Relaxed structures: TiN(001) on TaN(10−11) (ε-TaN structure)

The metal film is strained to fit the substrate, and the learned potential PET-MAD placed it. DFT then relaxed the substrate's upper half and the film's two nearest planes, with the rest of the film rigid.

The substrate's slab alone (36 N and 36 Ta atoms), relaxed in r2SCAN+rVV10:
72
Lattice="-8.2105 4.6691 0 -1.4184 -9.3381 0 0 0 28.1662" pbc="T T F"
N -1.563 -7.619 5.5
N -3.827 -2.95 5.5
N -6.091 1.719 5.5
Ta -3.448 -7.481 6.058
Ta -5.713 -2.812 6.058
Ta -7.976 1.857 6.058
N -7.35 -4.224 6.328
N -1.403 -4.224 6.328
N -3.667 0.445 6.328
Ta -6.605 -6.09 6.386
Ta -8.869 -1.421 6.386
Ta -2.923 -1.421 6.386
Ta -9.414 -4.6 6.712
Ta -3.467 -4.6 6.712
Ta -5.731 0.069 6.712
N -4.781 -6.317 7.314
N -7.045 -1.648 7.314
N -1.099 -1.648 7.314
N -2.868 -8.29 7.854
N -5.132 -3.621 7.854
N -7.396 1.048 7.854
Ta -7.229 -3.505 8.384
Ta -1.283 -3.505 8.384
Ta -3.547 1.164 8.384
Ta -1.988 -6.717 8.793
N -8.832 -4.896 8.791
N -2.885 -4.896 8.791
Ta -4.252 -2.048 8.793
N -5.149 -0.227 8.791
Ta -6.516 2.621 8.793
Ta -4.96 -5.292 9.193
Ta -7.224 -0.623 9.193
Ta -1.278 -0.623 9.193
N -8.424 -2.334 9.752
N -2.477 -2.333 9.752
N -4.741 2.335 9.752
N -6.563 -4.315 10.275
N -8.827 0.354 10.275
N -2.88 0.354 10.275
Ta -8.648 -4.198 10.835
Ta -2.701 -4.198 10.835
Ta -4.966 0.471 10.835
Ta -3.423 -7.414 11.234
N -4.298 -5.582 11.237
Ta -5.687 -2.745 11.234
N -6.562 -0.913 11.237
N -0.616 -0.912 11.237
Ta -7.951 1.924 11.234
Ta -6.382 -5.978 11.644
Ta -8.646 -1.309 11.644
Ta -2.7 -1.309 11.644
N -1.643 -7.697 12.174
N -3.907 -3.028 12.174
N -6.171 1.641 12.174
N -7.954 -4.974 12.714
N -2.007 -4.974 12.714
N -4.271 -0.305 12.714
Ta -4.169 -4.943 13.316
Ta -6.433 -0.274 13.316
Ta -0.486 -0.274 13.316
Ta -7.003 -3.401 13.642
Ta -1.057 -3.401 13.642
Ta -3.321 1.268 13.642
N -5.743 -6.329 13.7
N -8.007 -1.66 13.7
N -2.06 -1.66 13.7
Ta -1.919 -6.741 13.97
Ta -4.183 -2.072 13.97
Ta -6.447 2.597 13.97
N -2.978 -8.306 14.527
N -5.242 -3.637 14.527
N -7.506 1.032 14.527

The strained film alone (36 N and 36 Ti atoms), relaxed in r2SCAN+rVV10:
72
Lattice="-8.2105 4.6691 0 -1.4184 -9.3381 0 0 0 28.1662" pbc="T T F"
N -2.895 -6.712 16.764
N -5.789 -6.193 16.764
N -2.422 -3.599 16.764
N -5.317 -3.081 16.764
N -8.211 -2.562 16.764
N -1.949 -0.487 16.764
N -4.844 0.032 16.764
N -7.738 0.551 16.764
N -7.265 3.664 16.764
Ti -1.684 -8.528 16.909
Ti -1.211 -5.415 16.909
Ti -4.106 -4.896 16.909
Ti -7 -4.378 16.909
Ti -0.738 -2.302 16.909
Ti -3.633 -1.784 16.909
Ti -6.527 -1.265 16.909
Ti -3.16 1.329 16.909
Ti -6.055 1.848 16.909
N -1.684 -8.528 18.876
Ti -2.895 -6.712 18.902
Ti -5.79 -6.193 18.902
N -1.211 -5.415 18.876
N -4.106 -4.896 18.876
N -7 -4.378 18.876
Ti -2.422 -3.599 18.902
Ti -5.317 -3.08 18.902
Ti -8.211 -2.562 18.902
N -0.739 -2.302 18.876
N -3.633 -1.784 18.876
N -6.527 -1.265 18.876
Ti -1.949 -0.487 18.902
Ti -4.844 0.032 18.902
Ti -7.738 0.551 18.902
N -3.16 1.329 18.876
N -6.055 1.848 18.876
Ti -7.265 3.664 18.902
Ti -1.685 -8.528 20.989
N -2.895 -6.712 20.99
N -5.79 -6.194 20.99
Ti -1.212 -5.415 20.989
Ti -4.106 -4.897 20.989
Ti -7.001 -4.378 20.989
N -2.422 -3.6 20.99
N -5.317 -3.081 20.99
N -8.211 -2.562 20.99
Ti -0.739 -2.303 20.989
Ti -3.633 -1.784 20.989
Ti -6.528 -1.265 20.989
N -1.95 -0.487 20.99
N -4.844 0.032 20.99
N -7.739 0.551 20.99
Ti -3.16 1.329 20.989
Ti -6.055 1.848 20.989
N -7.266 3.663 20.99
N -1.685 -8.528 23.102
Ti -2.895 -6.712 23.102
Ti -5.79 -6.194 23.102
N -1.212 -5.415 23.102
N -4.106 -4.897 23.102
N -7.001 -4.378 23.102
Ti -2.423 -3.6 23.102
Ti -5.317 -3.081 23.102
Ti -8.211 -2.562 23.102
N -0.739 -2.303 23.102
N -3.633 -1.784 23.102
N -6.528 -1.265 23.102
Ti -1.95 -0.487 23.102
Ti -4.844 0.032 23.102
Ti -7.739 0.551 23.102
N -3.16 1.329 23.102
N -6.055 1.848 23.102
Ti -7.266 3.663 23.102
